Relaxed structures: I4/mmm Sr4As2O(101) on I-42d AgInTe2(001)

3 cells of Sr4As2O(101) on 3 of AgInTe2(001), with [1-1-1] along [110]; the film is strained by +4.4% and −1.8% in the plane and −0.4% along its normal. The learned potential PET-MAD placed the film on the substrate, for up to three pairs of terminations. DFT then relaxed up to 6 Å on each side of the interface, with the rest of the substrate held and the rest of the film rigid, and the same atoms of each slab alone.

The interface (21 Ag, 30 As, 21 In, 15 O, 60 Sr and 42 Te atoms), relaxed in r2SCAN+rVV10:
189
Lattice="6.4964 6.4964 0 -12.9928 6.4964 0 0 0 60.48" pbc="T T F"
Te -8.398 5.431 7.79
Te -1.902 5.431 7.79
Te 4.595 5.431 7.79
Ag -2.347 3.596 9.654
Ag -8.843 10.092 9.654
Ag -2.347 10.092 9.654
In -7.005 6.089 9.951
In -0.509 6.089 9.951
In 5.988 6.089 9.951
Te -4.85 4.731 11.095
Te 1.646 4.731 11.095
Te -4.85 11.228 11.095
Te -1.735 1.645 11.413
Te -8.231 8.142 11.413
Te -1.735 8.142 11.413
In -6.45 3.262 12.883
In 0.046 3.262 12.883
Ag -9.93 6.338 12.852
Ag -3.434 6.338 12.852
Ag 3.062 6.338 12.852
In -6.45 9.759 12.883
Te -8.12 4.9 14.447
Te -1.624 4.9 14.447
Te 4.872 4.9 14.447
Te -11.369 8.093 14.447
Te -4.872 8.093 14.447
Te 1.624 8.093 14.447
Ag 0 0 16.034
In -3.248 3.248 16.034
In 3.248 3.248 16.034
Ag -6.496 6.496 16.034
Ag 0 6.496 16.034
In -3.248 9.745 16.034
Te -1.596 1.624 17.62
Te -4.9 4.872 17.62
Te 1.596 4.872 17.62
Te -8.093 8.12 17.62
Te -1.596 8.12 17.62
Te -4.9 11.369 17.62
Ag -6.496 3.248 19.206
Ag 0 3.248 19.206
In -9.745 6.496 19.206
In -3.248 6.496 19.206
In 3.248 6.496 19.206
Ag -6.496 9.745 19.206
Te 1.624 1.652 20.793
Te -8.12 4.845 20.793
Te -1.624 4.845 20.793
Te -4.872 8.148 20.793
Te 1.624 8.148 20.793
Te -8.12 11.341 20.793
In 0 0 22.379
Ag -3.248 3.248 22.379
Ag 3.248 3.248 22.379
In -6.496 6.496 22.379
In 0 6.496 22.379
Ag -3.248 9.745 22.379
Te -1.652 1.624 23.965
Te -4.845 4.872 23.965
Te 1.652 4.872 23.965
Te -8.148 8.12 23.965
Te -1.652 8.12 23.965
Te -4.845 11.369 23.965
In 0.228 3.025 25.434
Ag -3.638 6.867 25.508
In -6.47 3.246 25.563
Ag -9.608 6.365 25.595
In -6.714 9.923 25.612
Ag 3.388 6.366 25.659
Te -1.718 4.898 26.329
Te 1.778 8.21 27.132
Ag -3.715 10.431 27.106
Te -11.306 8.015 27.236
Te -7.784 5.04 27.326
Te -5.159 8.187 27.324
Te 4.626 4.661 27.418
Ag 0.521 5.855 27.805
In -1.957 7.418 28.282
In -2.134 2.997 28.442
In 1.163 3.635 29.207
Ag -6.744 6.896 29.328
Sr -0.332 0.266 29.524
Te -3.84 5.198 29.565
Sr 1.257 8.799 30.4
Sr -2.332 10.675 30.4
Te -5.554 10.417 30.472
Te 3.063 6.148 30.647
As 0.988 2.359 31.535
As -7.642 6.636 31.69
Sr -8.696 9.713 31.735
Sr -0.322 5.363 31.751
Sr -4.55 7.564 31.863
As -3.588 4.339 32.033
As -1.253 8.395 32.436
As -5.591 10.63 33.107
As 3.146 6.232 33.26
Sr -10.386 6.789 33.438
Sr -1.685 2.309 33.514
Sr -6.307 4.457 33.667
O -9.189 8.996 34.132
O -0.432 4.909 34.179
Sr 1.709 3.722 34.261
Sr -2.586 6.019 34.343
O -4.658 7.246 34.308
Sr -6.968 8.065 34.339
Sr 0.848 7.245 35.078
Sr -3.456 9.385 35.091
Sr -7.689 11.633 35.222
As -3.99 3.425 35.93
As 0.352 1.266 35.985
As -8.31 5.548 35.998
Sr -0.78 4.258 36.562
Sr -5.111 6.424 36.562
Sr -9.442 8.589 36.562
As 2.404 5.101 37.21
As -1.927 7.267 37.21
As -6.258 9.432 37.21
Sr 3.989 7.715 38.069
Sr -0.342 9.88 38.069
Sr -4.673 12.046 38.069
Sr 1.035 2.565 38.871
O -1.131 3.649 38.872
Sr -3.296 4.731 38.871
O -5.462 5.815 38.872
Sr -7.627 6.896 38.871
O -9.793 7.98 38.872
Sr 0.242 6.074 39.678
Sr -4.089 8.24 39.678
Sr -8.419 10.405 39.678
As 6.165 6.519 40.533
As 1.834 8.685 40.533
As -2.497 10.85 40.533
Sr -1.482 3.031 41.181
Sr -5.813 5.197 41.181
Sr -10.143 7.362 41.181
As 1.702 3.874 41.83
As -2.629 6.039 41.83
As -6.96 8.205 41.83
Sr 3.288 6.487 42.688
Sr -1.043 8.653 42.688
Sr -5.374 10.818 42.688
Sr 0.333 1.338 43.491
O -1.832 2.422 43.492
Sr -3.998 3.503 43.491
O -6.163 4.587 43.492
Sr -8.329 5.669 43.491
O -10.494 6.753 43.492
Sr -0.459 4.847 44.298
Sr -4.79 7.013 44.298
Sr -9.121 9.178 44.298
As 1.132 7.458 45.153
As -3.199 9.623 45.153
As -7.529 11.789 45.153
Sr -2.183 1.804 45.801
Sr -6.514 3.969 45.801
Sr -10.845 6.135 45.801
As 1.001 2.647 46.449
As -3.33 4.812 46.449
As -7.661 6.978 46.449
Sr 2.586 5.26 47.308
Sr -1.745 7.425 47.308
Sr -6.076 9.591 47.308
Sr 6.09 6.545 48.085
O 3.892 7.568 48.076
Sr 1.759 8.711 48.085
O -0.439 9.734 48.076
Sr -2.572 10.876 48.085
O -4.77 11.899 48.076
Sr -1.163 3.58 48.844
Sr -5.494 5.745 48.844
Sr -9.825 7.911 48.844
As 0.389 6.232 49.756
As -3.942 8.397 49.756
As -8.272 10.563 49.756
Sr 3.709 7.258 50.502
Sr -0.622 9.423 50.502
Sr -4.953 11.589 50.502
As 0.281 1.448 50.89
As -4.05 3.614 50.89
As -8.381 5.779 50.89
Sr 2.024 4.133 51.466
Sr -2.307 6.299 51.466
Sr -6.638 8.464 51.466
O 3.026 6.033 52.532
O -1.305 8.198 52.532
O -5.636 10.364 52.532
Sr 5.482 5.483 52.714
Sr 1.151 7.648 52.714
Sr -3.18 9.814 52.714

The strained slab of I4/mmm Sr4As2O(101) alone (30 As, 15 O and 60 Sr atoms), relaxed in r2SCAN+rVV10:
105
Lattice="6.4964 6.4964 0 -12.9928 6.4964 0 0 0 35.84" pbc="T T F"
Sr 6.027 6.31 7.124
Sr 1.695 8.475 7.124
Sr -2.635 10.64 7.124
As 0.923 2.285 7.75
As -3.408 4.451 7.748
As -7.74 6.617 7.75
Sr -0.366 5.133 7.759
Sr -4.698 7.298 7.758
Sr -9.028 9.464 7.759
As 3.219 6.195 8.555
As -1.112 8.361 8.556
As -5.443 10.526 8.555
Sr -1.814 2.384 9.702
Sr -6.144 4.551 9.703
Sr -10.477 6.713 9.702
O -0.403 4.942 10.23
O -4.735 7.106 10.23
O -9.063 9.276 10.231
Sr 1.731 3.813 10.276
Sr -2.6 5.978 10.275
Sr -6.931 8.144 10.276
Sr 0.868 7.198 11.066
Sr -3.462 9.363 11.066
Sr -7.795 11.528 11.066
As 0.324 1.219 12.021
As -4.007 3.385 12.021
As -8.338 5.55 12.021
Sr -0.784 4.261 12.585
Sr -5.114 6.427 12.585
Sr -9.445 8.592 12.585
As 2.4 5.104 13.233
As -1.931 7.27 13.233
As -6.261 9.435 13.233
Sr 3.986 7.718 14.092
Sr -0.345 9.883 14.092
Sr -4.676 12.049 14.092
Sr 1.031 2.568 14.894
O -1.134 3.652 14.896
Sr -3.299 4.734 14.894
O -5.465 5.818 14.896
Sr -7.63 6.899 14.894
O -9.796 7.983 14.896
Sr 0.239 6.077 15.701
Sr -4.092 8.243 15.701
Sr -8.423 10.408 15.701
As 6.161 6.522 16.557
As 1.83 8.688 16.557
As -2.501 10.853 16.557
Sr -1.485 3.034 17.204
Sr -5.816 5.2 17.204
Sr -10.147 7.365 17.204
As 1.699 3.877 17.853
As -2.632 6.042 17.853
As -6.963 8.208 17.853
Sr 3.284 6.49 18.712
Sr -1.047 8.656 18.712
Sr -5.378 10.821 18.712
Sr 0.33 1.341 19.514
O -1.836 2.425 19.515
Sr -4.001 3.506 19.514
O -6.166 4.59 19.515
Sr -8.332 5.672 19.514
O -10.498 6.756 19.515
Sr -0.462 4.85 20.321
Sr -4.793 7.015 20.321
Sr -9.124 9.181 20.321
As 1.129 7.461 21.176
As -3.202 9.626 21.176
As -7.533 11.792 21.176
Sr -2.186 1.807 21.824
Sr -6.517 3.972 21.824
Sr -10.848 6.138 21.824
As 0.998 2.65 22.473
As -3.333 4.815 22.473
As -7.664 6.981 22.473
Sr 2.583 5.263 23.331
Sr -1.748 7.428 23.331
Sr -6.079 9.594 23.331
Sr 6.087 6.548 24.108
O 3.889 7.571 24.099
Sr 1.756 8.714 24.108
O -0.442 9.737 24.099
Sr -2.575 10.879 24.108
O -4.773 11.902 24.099
Sr -1.167 3.583 24.867
Sr -5.498 5.748 24.867
Sr -9.829 7.914 24.867
As 0.386 6.235 25.779
As -3.945 8.4 25.779
As -8.276 10.566 25.779
Sr 3.706 7.261 26.525
Sr -0.625 9.426 26.525
Sr -4.956 11.592 26.525
As 0.278 1.451 26.913
As -4.053 3.617 26.913
As -8.384 5.782 26.913
Sr 2.021 4.136 27.489
Sr -2.31 6.302 27.489
Sr -6.641 8.467 27.489
O 3.022 6.036 28.555
O -1.308 8.201 28.555
O -5.639 10.367 28.555
Sr 5.479 5.486 28.737
Sr 1.148 7.651 28.737
Sr -3.183 9.817 28.737

The interface (21 Ag, 30 As, 21 In, 15 O, 60 Sr and 42 Te atoms), relaxed in r2SCAN+rVV10:
189
Lattice="6.4964 6.4964 0 -12.9928 6.4964 0 0 0 60.48" pbc="T T F"
Te -8.398 5.431 7.785
Te -1.902 5.431 7.785
Te 4.595 5.431 7.785
Ag -2.347 3.596 9.649
Ag -8.843 10.092 9.649
Ag -2.347 10.092 9.649
In -7.005 6.089 9.946
In -0.509 6.089 9.946
In 5.988 6.089 9.946
Te -4.85 4.731 11.09
Te 1.646 4.731 11.09
Te -4.85 11.228 11.09
Te -1.735 1.645 11.408
Te -8.231 8.142 11.408
Te -1.735 8.142 11.408
Ag -9.93 6.338 12.847
Ag -3.434 6.338 12.847
Ag 3.062 6.338 12.847
In -6.45 3.262 12.878
In 0.046 3.262 12.878
In -6.45 9.759 12.878
Te -8.12 4.9 14.442
Te -1.624 4.9 14.442
Te 4.872 4.9 14.442
Te -11.369 8.093 14.442
Te -4.872 8.093 14.442
Te 1.624 8.093 14.442
Ag 0 0 16.029
In -3.248 3.248 16.029
In 3.248 3.248 16.029
Ag -6.496 6.496 16.029
Ag 0 6.496 16.029
In -3.248 9.745 16.029
Te -1.596 1.624 17.615
Te -4.9 4.872 17.615
Te 1.596 4.872 17.615
Te -8.093 8.12 17.615
Te -1.596 8.12 17.615
Te -4.9 11.369 17.615
Ag -6.496 3.248 19.201
Ag 0 3.248 19.201
In -9.745 6.496 19.201
In -3.248 6.496 19.201
In 3.248 6.496 19.201
Ag -6.496 9.745 19.201
Te 1.624 1.652 20.788
Te -8.12 4.845 20.788
Te -1.624 4.845 20.788
Te -4.872 8.148 20.788
Te 1.624 8.148 20.788
Te -8.12 11.341 20.788
In 0 0 22.374
Ag -3.248 3.248 22.374
Ag 3.248 3.248 22.374
In -6.496 6.496 22.374
In 0 6.496 22.374
Ag -3.248 9.745 22.374
Te -1.652 1.624 23.96
Te -4.845 4.872 23.96
Te 1.652 4.872 23.96
Te -8.148 8.12 23.96
Te -1.652 8.12 23.96
Te -4.845 11.369 23.96
In -0.08 3.367 25.401
Ag -9.344 6.133 25.461
In -6.558 3.283 25.606
Ag -3.626 6.803 25.557
In -6.412 9.653 25.634
Ag 3.271 6.483 25.667
Te -11.476 7.852 26.538
Te -1.827 4.904 26.81
Te -8.532 10.854 27.179
Te 1.544 8.091 27.264
Te -7.934 4.883 27.426
Te -4.52 8.645 27.407
Ag 5.648 6.835 27.5
Ag -5.655 6.256 27.845
Ag 0.281 5.843 28.271
In -2.312 2.522 28.397
In 2.222 2.841 28.775
Te -11.623 6.322 29.635
Te -3.912 4.85 29.843
Sr -3.008 10.239 30.208
Sr 4.203 5.726 30.283
Te 0.929 4.567 30.64
Sr 0.988 8.48 30.631
O 3.252 7.662 31.216
O -0.875 9.962 31.227
O -10.854 5.467 31.35
In -2.827 6.463 31.786
Sr -1.885 2.925 32.08
Sr -6.34 5.425 32.122
Sr -10.46 7.677 32.405
As -0.555 6.045 32.948
As -4.454 8.102 32.878
As -8.83 10.281 32.946
Sr -5.791 11.106 33.132
Sr 2.724 6.633 33.269
Sr -1.401 9.165 33.408
As -4.628 3.316 34.137
As -0.229 1.177 34.193
As -8.889 5.594 34.289
Sr 1.33 3.795 35.134
Sr -7.396 8.241 35.063
Sr -3.15 5.897 35.204
O -6.061 10.479 35.625
Sr 4.832 5.229 35.659
O 2.495 6.08 35.656
Sr -3.822 9.609 35.75
Sr 0.471 7.427 35.782
O -1.63 8.569 35.803
Sr -2.487 2.21 36.55
Sr -6.818 4.376 36.55
Sr -11.149 6.541 36.55
As -0.896 4.821 37.405
As -5.227 6.986 37.405
As -9.558 9.152 37.405
Sr 2.285 5.663 38.053
Sr -2.046 7.829 38.053
Sr -6.377 9.994 38.053
As 5.469 6.506 38.701
As 1.138 8.672 38.701
As -3.193 10.837 38.701
Sr 0.558 2.623 39.56
Sr -3.773 4.789 39.56
Sr -8.104 6.954 39.56
O 1.934 5.054 40.363
Sr -0.231 6.135 40.362
O -2.397 7.219 40.363
Sr -4.562 8.301 40.362
O -6.727 9.385 40.363
Sr -8.893 10.466 40.362
Sr 3.308 7.479 41.169
Sr -1.023 9.645 41.169
Sr -5.354 11.81 41.169
As -1.597 3.593 42.024
As -5.928 5.759 42.024
As -10.259 7.924 42.024
Sr 1.584 4.436 42.672
Sr -2.747 6.601 42.672
Sr -7.078 8.767 42.672
As 4.768 5.279 43.321
As 0.437 7.444 43.321
As -3.894 9.61 43.321
Sr -0.143 1.396 44.179
Sr -4.474 3.561 44.179
Sr -8.805 5.727 44.179
O 1.233 3.826 44.983
Sr -0.932 4.908 44.982
O -3.098 5.992 44.983
Sr -5.263 7.074 44.982
O -7.429 8.158 44.983
Sr -9.594 9.239 44.982
Sr 2.607 6.252 45.789
Sr -1.724 8.417 45.789
Sr -6.055 10.583 45.789
As -2.299 2.366 46.644
As -6.63 4.532 46.644
As -10.96 6.697 46.644
Sr 0.882 3.208 47.292
Sr -3.449 5.374 47.292
Sr -7.78 7.54 47.292
As -0.265 6.217 47.94
As -4.596 8.382 47.94
As -8.927 10.548 47.94
Sr 5.709 6.769 48.843
Sr 1.378 8.934 48.843
Sr -2.953 11.1 48.843
Sr -1.649 3.651 49.602
Sr -5.98 5.816 49.602
Sr -10.31 7.982 49.602
O 0.471 2.49 49.653
O -3.86 4.655 49.653
O -8.191 6.821 49.653
Sr 1.9 5.076 50.203
Sr -2.431 7.242 50.203
Sr -6.762 9.407 50.203
As 3.387 7.744 51.34
As -0.944 9.909 51.34
As -5.275 12.075 51.34
Sr 0.43 2.314 52.149
Sr -3.901 4.479 52.149
As -0.857 5.162 52.148
Sr -8.232 6.645 52.149
As -5.188 7.327 52.148
As -9.519 9.493 52.148
Sr 4.889 5.452 52.798
Sr 0.558 7.617 52.798
Sr -3.773 9.783 52.798

The strained slab of I4/mmm Sr4As2O(101) alone (30 As, 15 O and 60 Sr atoms), relaxed in r2SCAN+rVV10:
105
Lattice="6.4964 6.4964 0 -12.9928 6.4964 0 0 0 35.84" pbc="T T F"
Sr 5.475 6.26 7.114
Sr 1.144 8.426 7.114
Sr -3.187 10.591 7.114
O 3.605 7.871 7.257
O -0.726 10.037 7.257
O -5.056 12.202 7.257
Sr -1.892 3.259 8.377
Sr -6.223 5.425 8.377
Sr -10.554 7.59 8.378
As -0.175 5.939 8.912
As -4.504 8.104 8.913
As -8.835 10.269 8.911
Sr 2.892 6.612 9.287
Sr -1.437 8.779 9.289
Sr -5.769 10.944 9.288
As -0.264 1.145 10.046
As -4.594 3.31 10.046
As -8.925 5.477 10.046
Sr 1.286 3.806 10.965
Sr -3.047 5.969 10.963
Sr -7.376 8.136 10.964
Sr 4.851 5.169 11.705
O 2.714 6.298 11.712
Sr 0.52 7.335 11.705
O -1.613 8.471 11.715
Sr -3.81 9.501 11.706
O -5.946 10.632 11.713
Sr -2.474 2.126 12.5
Sr -6.805 4.291 12.5
Sr -11.136 6.457 12.5
As -0.882 4.736 13.355
As -5.213 6.902 13.355
As -9.544 9.067 13.355
Sr 2.299 5.579 14.003
Sr -2.032 7.744 14.003
Sr -6.363 9.91 14.003
As 5.482 6.422 14.651
As 1.151 8.587 14.651
As -3.179 10.752 14.651
Sr 0.571 2.539 15.51
Sr -3.76 4.704 15.51
Sr -8.091 6.87 15.51
O 1.948 4.969 16.314
Sr -0.218 6.051 16.312
O -2.383 7.135 16.314
Sr -4.548 8.216 16.312
O -6.714 9.3 16.314
Sr -8.879 10.382 16.312
Sr 3.321 7.395 17.119
Sr -1.01 9.56 17.119
Sr -5.341 11.726 17.119
As -1.584 3.509 17.975
As -5.915 5.674 17.975
As -10.246 7.84 17.975
Sr 1.597 4.351 18.623
Sr -2.734 6.517 18.623
Sr -7.065 8.682 18.623
As 4.781 5.194 19.271
As 0.45 7.36 19.271
As -3.881 9.525 19.271
Sr -0.13 1.311 20.13
Sr -4.461 3.477 20.13
Sr -8.792 5.642 20.13
O 1.246 3.742 20.933
Sr -0.919 4.824 20.932
O -3.084 5.907 20.933
Sr -5.25 6.989 20.932
O -7.415 8.073 20.933
Sr -9.581 9.155 20.932
Sr 2.62 6.167 21.739
Sr -1.711 8.333 21.739
Sr -6.042 10.498 21.739
As -2.285 2.281 22.594
As -6.616 4.447 22.594
As -10.947 6.613 22.594
Sr 0.896 3.124 23.242
Sr -3.435 5.29 23.242
Sr -7.766 7.455 23.242
As -0.251 6.132 23.89
As -4.582 8.298 23.89
As -8.913 10.463 23.89
Sr 5.723 6.684 24.793
Sr 1.392 8.85 24.793
Sr -2.939 11.015 24.793
O 0.484 2.405 25.603
Sr -1.635 3.566 25.553
O -3.847 4.571 25.603
Sr -5.966 5.732 25.553
O -8.178 6.736 25.603
Sr -10.297 7.897 25.553
Sr 1.913 4.992 26.153
Sr -2.418 7.157 26.153
Sr -6.749 9.323 26.153
As 3.4 7.659 27.29
As -0.931 9.825 27.29
As -5.262 11.99 27.29
Sr 0.443 2.229 28.099
Sr -3.888 4.395 28.099
As -0.843 5.077 28.098
Sr -8.219 6.56 28.099
As -5.174 7.243 28.098
As -9.505 9.408 28.098
Sr 4.902 5.367 28.748
Sr 0.571 7.532 28.748
Sr -3.76 9.698 28.748
